Relaxed structures from a DFT study of a free-standing 1.17 nm thick (010) film of NiSi (Pnma); 7 atomic layers, with 3.5 N atoms/nm² adsorbed in an ordered layer on the top face

They can include metastable forms, forms that only their symmetry keeps from distorting, and reference structures, such as a clean host or a free molecule. Many lattices were held, and may come from another functional.

A film (1 N, 14 Ni and 14 Si atoms), relaxed in PBEsol:
29
Lattice="5.1166 0 0 0 5.5713 0 0 0 25" pbc="T T F"
Si 3.471 3.173 7.544
Ni 2.644 1.043 7.614
Ni 0.082 1.719 7.622
Si 0.915 5.167 7.557
Si 1.645 2.308 9.148
Si 4.197 0.456 9.155
Ni 5.09 3.83 9.159
Ni 2.534 4.501 9.169
Ni 2.622 1.033 10.829
Ni 0.07 1.728 10.827
Si 3.498 3.227 10.805
Si 0.932 5.099 10.8
Ni 2.527 4.513 12.448
Si 4.213 0.452 12.477
Si 1.661 2.301 12.487
Ni 5.09 3.824 12.465
Ni 0.046 1.728 14.128
Si 3.478 3.237 14.103
Si 0.958 5.124 14.101
Ni 2.651 1.031 14.151
Ni 5.06 3.901 15.649
Si 1.579 2.358 15.675
Ni 2.578 4.504 15.745
Si 4.319 0.499 15.932
Ni 2.559 1.005 17.134
Si 1 5.016 17.414
Ni 0.09 2.087 17.525
Si 2.825 3.133 17.661
N 1.178 3.53 18.317

A film (1 N, 14 Ni and 14 Si atoms), relaxed in PBEsol:
29
Lattice="5.1166 0 0 0 5.5713 0 0 0 25" pbc="T T F"
Si 3.498 3.148 7.616
Si 0.934 5.155 7.602
Ni 2.668 1.027 7.681
Ni 0.108 1.704 7.671
Si 4.227 0.442 9.217
Si 1.659 2.289 9.211
Ni 0 3.818 9.216
Ni 2.555 4.487 9.213
Ni 2.643 1.013 10.883
Ni 0.089 1.711 10.903
Si 3.52 3.22 10.858
Si 0.959 5.072 10.871
Si 4.235 0.421 12.527
Si 1.694 2.307 12.527
Ni 5.101 3.803 12.544
Ni 2.553 4.488 12.524
Ni 0.093 1.719 14.141
Ni 2.64 1.019 14.173
Si 3.48 3.212 14.234
Si 0.987 5.08 14.172
Si 4.222 0.416 15.749
Ni 0.01 3.793 15.752
Si 1.698 2.245 15.909
Ni 2.523 4.468 15.923
Ni 5.113 1.701 17.328
Ni 2.718 0.911 17.49
Si 0.838 5.182 17.461
Si 3.836 3.958 17.776
N 3.626 2.327 18.23

A film (1 N, 14 Ni and 14 Si atoms), relaxed in PBEsol:
29
Lattice="5.1166 0 0 0 5.5713 0 0 0 25" pbc="T T F"
Si 3.436 3.172 7.598
Si 0.882 5.179 7.613
Ni 2.609 1.052 7.667
Ni 0.052 1.729 7.677
Si 4.159 0.467 9.208
Si 1.611 2.313 9.213
Ni 5.055 3.84 9.209
Ni 2.501 4.509 9.212
Ni 2.589 1.045 10.9
Ni 0.027 1.743 10.88
Si 3.459 3.255 10.868
Si 0.903 5.107 10.855
Si 4.194 0.45 12.525
Si 1.618 2.335 12.525
Ni 5.052 3.839 12.522
Ni 2.484 4.525 12.541
Ni 2.592 1.038 14.139
Ni 0.023 1.738 14.172
Si 3.485 3.248 14.17
Si 0.862 5.115 14.233
Si 1.604 2.34 15.749
Ni 2.509 4.536 15.751
Si 4.197 0.512 15.908
Ni 5.022 3.861 15.923
Ni 2.496 1.057 17.331
Ni 0.099 1.845 17.49
Si 3.335 3.15 17.463
Si 1.217 4.379 17.773
N 1.009 0.436 18.237

A film (1 N, 14 Ni and 14 Si atoms), relaxed in PBEsol:
29
Lattice="5.1166 0 0 0 5.5713 0 0 0 25" pbc="T T F"
Si 3.419 3.217 7.606
Si 0.872 5.205 7.585
Ni 2.593 1.091 7.67
Ni 0.038 1.767 7.653
Si 4.158 0.504 9.195
Si 1.586 2.358 9.197
Ni 5.043 3.883 9.203
Ni 2.486 4.552 9.223
Ni 2.574 1.082 10.867
Ni 0.017 1.776 10.877
Si 3.45 3.282 10.856
Si 0.881 5.146 10.856
Si 4.172 0.515 12.532
Si 1.608 2.356 12.519
Ni 5.037 3.869 12.53
Ni 2.479 4.572 12.511
Ni 2.58 1.099 14.177
Ni 0.032 1.771 14.213
Si 3.439 3.266 14.151
Si 0.873 5.16 14.162
Ni 2.457 4.571 15.704
Ni 5.033 3.839 15.791
Si 4.123 0.522 15.871
Si 1.691 2.387 15.854
Ni 0.095 1.819 17.397
Si 0.708 5.155 17.49
N 2.222 2.099 17.55
Si 3.399 3.487 17.554
Ni 2.868 0.25 17.822

A film (1 N, 14 Ni and 14 Si atoms), relaxed in PBEsol:
29
Lattice="5.1166 0 0 0 5.5713 0 0 0 25" pbc="T T F"
Si 3.488 3.188 7.589
Si 0.9 5.184 7.605
Ni 2.644 1.057 7.656
Ni 0.086 1.736 7.67
Si 4.195 0.475 9.203
Si 1.65 2.317 9.195
Ni 5.097 3.842 9.227
Ni 2.534 4.516 9.192
Si 3.486 3.25 10.846
Si 0.948 5.12 10.845
Ni 2.629 1.048 10.886
Ni 0.069 1.743 10.888
Si 4.221 0.448 12.514
Si 1.675 2.339 12.526
Ni 5.088 3.838 12.489
Ni 2.529 4.525 12.525
Ni 0.063 1.747 14.13
Ni 2.639 1.045 14.173
Si 3.512 3.282 14.195
Si 0.945 5.107 14.173
Si 4.242 0.494 15.841
Si 1.653 2.329 15.762
Ni 5.095 3.862 15.793
Ni 2.533 4.524 15.907
Ni 2.665 1.121 17.341
Ni 0.154 1.747 17.402
Si 0.905 5.155 17.509
Si 3.457 3.256 17.553
N 5.097 3.695 17.959

A film (1 N, 14 Ni and 14 Si atoms), relaxed in r2SCAN:
29
Lattice="5.1166 0 0 0 5.5713 0 0 0 25" pbc="T T F"
Ni 2.649 1.057 7.647
Si 3.489 3.175 7.568
Si 0.908 5.194 7.584
Ni 0.09 1.734 7.66
Si 4.203 0.468 9.188
Si 1.659 2.325 9.179
Ni 5.105 3.852 9.204
Ni 2.544 4.507 9.176
Si 3.485 3.245 10.84
Si 0.944 5.126 10.837
Ni 2.623 1.056 10.881
Ni 0.065 1.738 10.877
Si 4.221 0.449 12.516
Si 1.672 2.347 12.527
Ni 5.09 3.846 12.488
Ni 2.533 4.523 12.521
Ni 0.055 1.743 14.143
Ni 2.63 1.056 14.179
Si 3.505 3.28 14.2
Si 0.942 5.117 14.173
Si 1.655 2.334 15.775
Ni 5.1 3.873 15.79
Si 4.241 0.486 15.854
Ni 2.534 4.512 15.933
Ni 2.66 1.123 17.353
Ni 0.152 1.732 17.415
Si 0.891 5.146 17.527
Si 3.468 3.247 17.573
N 5.085 3.704 17.988
